Relaxed crystal structures

CeNiSb (P63/mmc), relaxed in r2SCAN:
{"group": "P6_3/mmc", "cell": {"a": 4.375, "c": 8.334}, "sites": [["Ce", "2a", 0, 0, 0], ["Ni", "2c", "1/3", "2/3", 0.25], ["Sb", "2d", "1/3", "2/3", 0.75]]}

Ce4NiSb4 (Immm), relaxed in r2SCAN:
{"group": "Immm", "cell": {"a": 9.175, "b": 9.205, "c": 12.967}, "sites": [["Ce", "4e", 0.2624, 0, 0], ["Ce", "4f", 0.2496, 0.5, 0], ["Ce", "8l", 0, 0.2571, 0.2527], ["Sb", "4g", 0, 0.2375, 0], ["Sb", "4h", 0, 0.2438, 0.5], ["Sb", "8m", 0.2389, 0, 0.2481], ["Ni", "4i", 0, 0, 0.1244]]}

Cr3NiSb4 (Fmm2), relaxed in r2SCAN:
{"group": "Fmm2", "cell": {"a": 8.227, "b": 10.874, "c": 14.288}, "sites": [["Ni", "8c", 0, 0.126, 0], ["Cr", "8c", 0, 0.3768, 0.0009], ["Cr", "16e", 0.2494, 0.1251, 0.2506], ["Sb", "4a", 0, 0, 0.1596], ["Sb", "4a", 0, 0, 0.6675], ["Sb", "8d", 0.2401, 0, 0.9205], ["Sb", "8c", 0, 0.2472, 0.8378], ["Sb", "8b", 0.25, 0.25, 0.0807]]}

Ce3NiSb6 (C2/m), relaxed in r2SCAN:
{"group": "C2/m", "cell": {"a": 6.186, "b": 18.567, "c": 9.542, "beta": 88.98}, "sites": [["Ce", "4i", 0.2463, 0, 0.2593], ["Ce", "8j", 0.2457, 0.3308, 0.2735], ["Ni", "4h", 0, 0.0763, 0.5], ["Sb", "4i", 0.2774, 0, 0.6169], ["Sb", "8j", 0.2553, 0.3367, 0.6301], ["Sb", "4g", 0, 0.0842, 0], ["Sb", "4g", 0, 0.25, 0], ["Sb", "4g", 0, 0.4145, 0]]}
